Relaxed structures from a DFT study of F2 adsorbed on fluorinated β-Ga2O3(010), with 2.9 terminal F and 8.7 bridging F per nm²

They can include metastable forms and reference structures, such as a clean host or a free molecule. Learned potentials proposed many of the starting structures, and made any amorphous part.

A slab (F34Ga48O56), relaxed in r2SCAN+rVV10 with the first 48 atoms held:
138
Lattice="11.595 0 0 -2.9132 11.8541 0 0 0 27" pbc="T T F"
F 0.421 1.846 5.002
F 6.207 1.847 5.006
F 2.45 10.017 5.001
F 8.243 10.016 5
F 1.438 5.93 5.186
F 7.235 5.929 5.186
F 4.337 5.929 5.371
F 10.134 5.93 5.371
Ga 0.072 5.023 6.224
Ga 5.868 5.022 6.224
Ga 2.802 6.839 6.224
Ga 8.6 6.838 6.224
F 1.545 0.019 6.572
F 7.342 0.02 6.572
Ga 1.179 1.976 6.566
Ga 6.975 1.976 6.567
O 1.456 3.825 6.609
F 4.438 3.794 6.647
O 7.253 3.825 6.608
F 10.237 3.793 6.646
O 1.418 8.035 6.608
O 7.216 8.034 6.609
F -1.565 8.067 6.646
F 4.232 8.066 6.645
Ga 1.692 9.885 6.566
Ga 7.489 9.884 6.566
F 1.327 11.842 6.574
F 7.125 11.844 6.573
O 0.003 5.939 7.832
O 2.871 5.923 7.832
O 5.801 5.938 7.832
O 8.669 5.922 7.832
O 2.711 2.022 7.922
O 8.508 2.022 7.923
Ga 2.882 4.02 7.894
Ga 8.68 4.019 7.893
Ga -0.009 7.841 7.893
Ga 5.79 7.84 7.894
O 0.161 9.838 7.921
O 5.959 9.839 7.92
Ga 4.268 1.071 8.055
Ga 10.066 1.071 8.054
O 0.104 1.823 8.086
O 5.9 1.823 8.087
O 2.77 10.037 8.085
O 8.567 10.038 8.085
Ga -1.396 10.79 8.053
Ga 4.402 10.79 8.053
Ga 5.765 4.843 9.312
Ga -0.04 4.851 9.322
Ga 2.906 7.014 9.32
Ga 8.706 7.013 9.319
O 4.156 3.971 9.372
O 9.956 3.963 9.372
O -1.284 7.893 9.373
O 4.512 7.894 9.38
O 7.334 3.84 9.467
O 1.537 3.856 9.467
O 1.338 8.018 9.469
O 7.131 8.012 9.472
O 4.263 0.062 9.587
O 10.063 0.056 9.584
Ga 7.144 1.845 9.563
Ga 1.343 1.858 9.558
Ga 1.54 10.007 9.567
Ga 7.33 10 9.563
O -1.393 11.8 9.586
O 4.406 11.784 9.605
Ga 2.973 4.087 10.883
Ga 8.782 4.06 10.89
O 0.071 5.88 10.857
O 5.862 5.868 10.851
O 2.819 6.007 10.87
O 8.612 5.978 10.85
Ga -0.105 7.792 10.887
Ga 5.681 7.779 10.894
O 2.784 2.091 10.976
O 8.59 2.068 10.982
O 0.085 9.779 10.981
O 5.878 9.768 10.999
Ga 4.358 1.091 11.124
Ga 10.165 1.078 11.123
O 5.978 1.944 11.08
O 0.167 1.972 11.071
O 2.707 9.9 11.092
O 8.5 9.9 11.08
Ga -1.488 10.78 11.129
Ga 4.311 10.786 11.174
O 4.208 4.112 12.348
Ga 5.86 4.806 12.35
O 10.027 4.125 12.362
Ga 0.06 4.879 12.396
Ga 2.828 7.017 12.403
Ga 8.642 6.969 12.387
O -1.338 7.744 12.366
O 4.483 7.724 12.432
O 1.615 3.929 12.522
O 7.433 3.898 12.499
O 7.095 7.935 12.517
O 1.267 7.96 12.535
O 1.448 0.02 12.614
O 4.3 0.013 12.614
Ga 1.441 1.923 12.55
Ga 7.242 1.888 12.579
Ga 1.424 9.967 12.567
Ga 7.223 9.955 12.562
O 7.208 11.851 12.616
O 4.34 11.836 12.7
F 5.668 2.204 13.745
O 2.848 2.134 13.846
O 8.673 2.115 13.844
F -0.11 2.154 13.795
F 5.892 5.876 13.827
F 2.952 9.737 13.824
F 8.775 9.723 13.806
O -0.009 9.762 13.837
Ga 3.142 3.976 13.874
Ga 8.953 3.955 13.88
F 2.8 5.942 13.894
F 8.578 5.909 13.882
F 0.102 5.954 13.88
Ga -0.264 7.915 13.884
Ga 5.68 7.851 13.868
O 5.8 9.71 13.856
Ga 4.225 0.948 14.218
Ga 10.066 0.922 14.221
Ga -1.395 10.96 14.225
Ga 4.411 10.911 14.339
F -0.004 0.013 15.073
F 5.675 0.132 15.075
F 2.838 0.025 15.258
F 8.762 0.011 15.26
F 3.896 4.119 15.441
F 9.73 4.095 15.435
F -1.01 7.77 15.454
F 5.616 7.44 15.637
F 4.682 8.959 16.141
F 3.954 10.329 16.254

A slab (F34Ga48O56), relaxed in r2SCAN+rVV10 with the first 48 atoms held:
138
Lattice="11.595 0 0 -2.9132 11.8541 0 0 0 27" pbc="T T F"
F 0.421 1.846 5.002
F 6.207 1.847 5.006
F 2.45 10.017 5.001
F 8.243 10.016 5
F 1.438 5.93 5.186
F 7.235 5.929 5.186
F 4.337 5.929 5.371
F 10.134 5.93 5.371
Ga 0.072 5.023 6.224
Ga 5.868 5.022 6.224
Ga 2.802 6.839 6.224
Ga 8.6 6.838 6.224
F 1.545 0.019 6.572
F 7.342 0.02 6.572
Ga 1.179 1.976 6.566
Ga 6.975 1.976 6.567
O 1.456 3.825 6.609
F 4.438 3.794 6.647
O 7.253 3.825 6.608
F 10.237 3.793 6.646
O 1.418 8.035 6.608
O 7.216 8.034 6.609
F -1.565 8.067 6.646
F 4.232 8.066 6.645
Ga 1.692 9.885 6.566
Ga 7.489 9.884 6.566
F 1.327 11.842 6.574
F 7.125 11.844 6.573
O 0.003 5.939 7.832
O 2.871 5.923 7.832
O 5.801 5.938 7.832
O 8.669 5.922 7.832
O 2.711 2.022 7.922
O 8.508 2.022 7.923
Ga 2.882 4.02 7.894
Ga 8.68 4.019 7.893
Ga -0.009 7.841 7.893
Ga 5.79 7.84 7.894
O 0.161 9.838 7.921
O 5.959 9.839 7.92
Ga 4.268 1.071 8.055
Ga 10.066 1.071 8.054
O 0.104 1.823 8.086
O 5.9 1.823 8.087
O 2.77 10.037 8.085
O 8.567 10.038 8.085
Ga -1.396 10.79 8.053
Ga 4.402 10.79 8.053
Ga -0.024 4.836 9.308
Ga 5.76 4.856 9.323
Ga 8.706 7.007 9.343
O 4.155 3.968 9.377
O 9.96 3.985 9.38
Ga 2.898 6.981 9.389
O -1.248 7.838 9.412
O 4.505 7.866 9.404
O 1.532 3.828 9.455
O 7.339 3.859 9.469
O 1.342 8.017 9.459
O 7.123 7.998 9.457
Ga 1.525 10.004 9.536
Ga 7.313 9.97 9.549
O 10.047 0.04 9.577
O 4.254 0.064 9.58
Ga 1.344 1.848 9.557
Ga 7.147 1.87 9.556
O -1.4 11.796 9.581
O 4.421 11.811 9.577
Ga 2.965 4.067 10.905
Ga 8.786 4.092 10.905
O 0.233 5.855 10.868
O 5.835 5.861 10.873
O 2.719 5.954 10.912
O 8.636 6.001 10.895
Ga -0.014 7.786 10.943
O 0.055 9.794 10.943
O 2.779 2.065 10.965
O 8.593 2.086 10.971
Ga 5.629 7.762 10.966
O 5.848 9.758 10.976
O 2.683 9.957 11.049
Ga 4.358 1.09 11.12
Ga 10.147 1.062 11.121
O 0.157 1.932 11.062
O 5.97 1.954 11.068
O 8.485 9.882 11.059
Ga -1.522 10.781 11.122
Ga 4.298 10.79 11.117
O 4.248 4.004 12.329
O 10.067 4.114 12.344
Ga 5.847 4.831 12.388
Ga 0.114 4.869 12.445
Ga 8.676 7.031 12.448
O -1.241 7.688 12.415
Ga 1.436 1.894 12.548
O 1.616 3.845 12.512
O 7.421 3.893 12.506
O 4.436 7.7 12.498
O 7.07 7.924 12.463
O 1.332 8.014 12.473
Ga 7.187 9.909 12.535
Ga 1.326 9.967 12.476
O 1.426 0.003 12.616
O 4.313 -0.001 12.607
O 7.243 0.02 12.608
Ga 7.245 1.922 12.553
O 7.174 11.82 12.609
Ga 2.843 7.598 13.569
F 2.935 9.706 13.739
F -0.117 2.115 13.795
O 2.861 2.08 13.847
F 5.693 2.088 13.816
O 8.678 2.104 13.835
F 2.715 5.759 13.838
O 5.682 9.7 13.775
F 8.707 9.732 13.751
O -0.066 9.774 13.793
Ga 3.187 3.921 13.873
Ga 8.988 3.958 13.874
F 5.804 5.819 13.91
F 0.034 5.891 13.932
F 8.556 5.856 13.855
Ga 5.745 7.79 14.059
Ga -0.157 7.891 14.051
Ga 4.237 0.885 14.229
Ga 10.057 0.901 14.212
Ga -1.452 10.921 14.223
Ga 4.391 10.966 14.21
F 4.105 7.727 15.004
F 1.514 7.796 14.958
F 2.876 11.79 15.074
F 8.654 11.841 15.085
F 5.786 11.809 15.23
F 6.962 7.786 15.319
F -1.402 7.886 15.287
F -0.033 11.825 15.252
F 4.029 3.99 15.404
F 9.797 4.026 15.417
